Relaxed structures: Pbca PdSe2(001) on Fd-3m ZnGa2O4(100)

1 cell of PdSe2(001) on 1 of ZnGa2O4(100), with [100] along [011]; the film is strained by +1.9% and −0.3% in the plane and −1.7% along its normal. The learned potential PET-MAD placed the film on the substrate, for up to three pairs of terminations. DFT then relaxed up to 6 Å on each side of the interface, with the rest of the substrate held and the rest of the film rigid, and the same atoms of each slab alone.

The interface (18 Ga, 36 O, 12 Pd, 24 Se and 9 Zn atoms), relaxed in r2SCAN+rVV10:
99
Lattice="5.8848 0 0 0 5.8848 0 0 0 56" pbc="T T F"
O 1.332 3.342 7.379
O 4.409 5.254 7.767
Ga 5.814 4.226 7.851
Zn 2.412 2.984 8.847
Ga 4.343 5.882 9.568
O 5.83 1.241 9.697
O 2.846 1.336 9.785
O 0.041 4.487 9.783
O 2.821 4.586 9.922
Ga 1.335 0.024 10.013
Zn 5.871 2.815 10.849
O 4.246 0.009 11.728
O 1.597 0.03 11.891
Ga 2.969 1.47 11.88
Ga 2.954 4.426 11.881
O 1.618 2.926 11.965
O 4.271 2.94 11.964
Zn 5.804 0 12.925
O 2.942 1.605 13.86
O 2.942 4.279 13.86
O 0 1.605 14.05
Ga 1.471 2.942 13.955
Ga 4.414 2.942 13.955
O 0 4.279 14.05
Zn 2.942 0 14.995
O 1.337 2.942 15.94
O 4.548 2.942 15.94
Ga 0 1.471 16.035
Ga 0 4.414 16.035
O 1.337 0 16.13
O 4.548 0 16.13
Zn 2.942 2.942 17.076
O 0 1.337 18.021
O 0 4.548 18.021
Ga 1.471 0 18.116
Ga 4.414 0 18.116
O 2.942 1.337 18.211
O 2.942 4.548 18.211
Zn 0 2.942 19.156
O 1.605 0 20.102
O 4.279 0 20.102
Ga 2.942 1.471 20.197
Ga 2.942 4.414 20.197
O 1.605 2.942 20.291
O 4.279 2.942 20.291
Zn 5.884 5.811 21.232
O 2.955 1.612 22.183
O 2.947 4.269 22.185
O 5.868 1.594 22.271
Ga 1.461 2.954 22.27
Ga 4.419 2.958 22.27
O 5.877 4.246 22.418
Zn 3.052 5.866 23.31
Ga 0 1.332 24.154
O 1.302 2.821 24.224
O 4.554 2.849 24.329
O 1.405 0.011 24.414
O 4.64 5.849 24.441
Ga 5.865 4.35 24.563
Zn 2.921 2.391 25.24
O 0.511 4.396 26.378
Ga 1.7 5.706 26.363
O 2.539 1.324 26.697
Se 5.112 1.615 28.279
Se 3.494 4.513 28.307
Pd 5.776 5.252 29.002
Pd 2.825 2.286 29.054
Se 2.148 0.023 29.747
Se 0.554 2.981 29.711
Se 3.529 2.91 32.083
Se 5.122 5.853 32.086
Pd 5.799 2.214 32.789
Pd 2.858 5.157 32.789
Se 2.18 1.53 33.493
Se 0.575 4.467 33.495
Se 5.128 1.522 35.887
Se 3.525 4.461 35.883
Pd 2.862 2.211 36.592
Pd 5.805 5.151 36.592
Se 0.598 2.894 37.298
Se 2.2 5.843 37.303
Se 3.534 2.901 39.696
Se 5.136 5.849 39.69
Pd 5.799 2.214 40.402
Pd 2.858 5.157 40.402
Se 2.18 1.53 41.106
Se 0.575 4.467 41.108
Se 5.128 1.522 43.5
Se 3.525 4.461 43.496
Pd 2.862 2.211 44.205
Pd 5.805 5.151 44.205
Se 0.59 2.897 44.89
Se 2.19 5.838 44.89
Se 3.526 2.907 47.261
Se 5.13 5.85 47.261
Pd 5.824 2.231 47.898
Pd 2.832 5.173 47.902
Se 2.193 1.529 48.669
Se 0.577 4.47 48.666

The strained slab of Pbca PdSe2(001) alone (12 Pd and 24 Se atoms), relaxed in r2SCAN+rVV10:
36
Lattice="5.8848 0 0 0 5.8848 0 0 0 33.6" pbc="T T F"
Se 4.911 1.7 6.618
Se 0.61 4.642 6.619
Pd 1.266 2.412 7.386
Pd 4.254 5.355 7.385
Se 1.96 0.154 8.016
Se 3.561 3.096 8.015
Se 4.901 0.159 10.388
Se 0.61 3.101 10.385
Pd 4.23 2.405 11.088
Pd 1.286 5.347 11.088
Se 1.947 1.716 11.794
Se 3.552 4.663 11.792
Se 4.897 1.71 14.182
Se 0.615 4.655 14.187
Pd 1.292 2.399 14.892
Pd 4.233 5.344 14.891
Se 1.969 0.143 15.597
Se 3.572 3.091 15.602
Se 4.906 0.149 17.995
Se 0.623 3.098 17.989
Pd 4.23 2.405 18.701
Pd 1.286 5.347 18.701
Se 1.947 1.716 19.407
Se 3.552 4.663 19.405
Se 4.897 1.71 21.795
Se 0.615 4.655 21.8
Pd 1.292 2.399 22.505
Pd 4.233 5.344 22.504
Se 1.962 0.145 23.19
Se 3.562 3.087 23.19
Se 4.898 0.156 25.561
Se 0.617 3.099 25.56
Pd 4.203 2.422 26.201
Pd 1.311 5.364 26.197
Se 1.949 1.718 26.965
Se 3.565 4.662 26.969

The interface (18 Ga, 36 O, 12 Pd, 24 Se and 9 Zn atoms), relaxed in r2SCAN+rVV10:
99
Lattice="5.8848 0 0 0 5.8848 0 0 0 56" pbc="T T F"
O 1.43 2.676 7.511
O 4.224 3.878 7.531
Ga 5.842 3.439 7.874
Zn 2.922 2.997 8.567
O 0.058 4.543 9.62
O 5.827 1.24 9.669
O 2.95 1.308 9.793
Ga 4.431 5.833 9.817
Ga 1.42 0.058 9.872
O 2.896 4.616 9.875
Zn 0.006 2.873 10.798
O 1.605 0.027 11.805
Ga 2.963 1.48 11.83
Ga 2.927 4.418 11.848
O 4.273 5.873 11.777
O 1.61 2.937 11.927
O 4.279 2.945 11.924
Zn 5.872 0.001 12.913
O 2.942 1.605 13.825
O 2.942 4.279 13.825
Ga 1.471 2.942 13.92
Ga 4.414 2.942 13.92
O 0 1.605 14.015
O 0 4.279 14.015
Zn 2.942 0 14.96
O 1.337 2.942 15.905
O 4.548 2.942 15.905
Ga 0 1.471 16
Ga 0 4.414 16
O 1.337 0 16.095
O 4.548 0 16.095
Zn 2.942 2.942 17.041
O 0 1.337 17.986
O 0 4.548 17.986
Ga 1.471 0 18.081
Ga 4.414 0 18.081
O 2.942 1.337 18.176
O 2.942 4.548 18.176
Zn 0 2.942 19.121
O 1.605 0 20.067
O 4.279 0 20.067
Ga 2.942 1.471 20.162
Ga 2.942 4.414 20.162
O 1.605 2.942 20.256
O 4.279 2.942 20.256
Zn 5.884 0.006 21.174
O 2.941 1.599 22.157
Ga 4.407 2.914 22.243
Ga 1.475 2.958 22.237
O 2.949 4.274 22.153
O 0.024 1.61 22.297
O 5.863 4.272 22.277
Zn 3.023 5.873 23.3
O 1.276 2.979 24.211
Ga 5.812 4.452 24.208
Ga 0.056 1.447 24.255
O 4.574 2.916 24.264
O 4.665 0.058 24.372
O 1.346 5.808 24.469
Zn 2.925 2.913 25.494
Ga 2.266 5.832 26.236
O 3.338 4.485 26.43
O 1.977 1.644 26.529
Se 4.899 1.808 28.181
Se 0.58 4.743 28.213
Pd 1.294 2.491 28.893
Pd 4.206 5.454 28.918
Se 1.937 0.245 29.646
Se 3.563 3.18 29.606
Se 4.886 0.201 31.978
Se 0.598 3.143 31.973
Pd 4.216 2.448 32.681
Pd 1.272 5.39 32.681
Se 1.933 1.758 33.387
Se 3.538 4.706 33.385
Se 4.883 1.752 35.774
Se 0.601 4.698 35.779
Pd 1.278 2.442 36.484
Pd 4.22 5.386 36.484
Se 1.955 0.185 37.189
Se 3.558 3.134 37.194
Se 4.892 0.192 39.587
Se 0.609 3.14 39.581
Pd 4.216 2.448 40.294
Pd 1.272 5.39 40.294
Se 1.933 1.758 41
Se 3.538 4.706 40.998
Se 4.883 1.752 43.388
Se 0.601 4.698 43.392
Pd 1.278 2.442 44.097
Pd 4.22 5.386 44.097
Se 1.948 0.188 44.782
Se 3.548 3.13 44.782
Se 4.884 0.198 47.153
Se 0.603 3.141 47.153
Pd 4.189 2.465 47.794
Pd 1.297 5.407 47.79
Se 1.935 1.761 48.557
Se 3.551 4.705 48.561
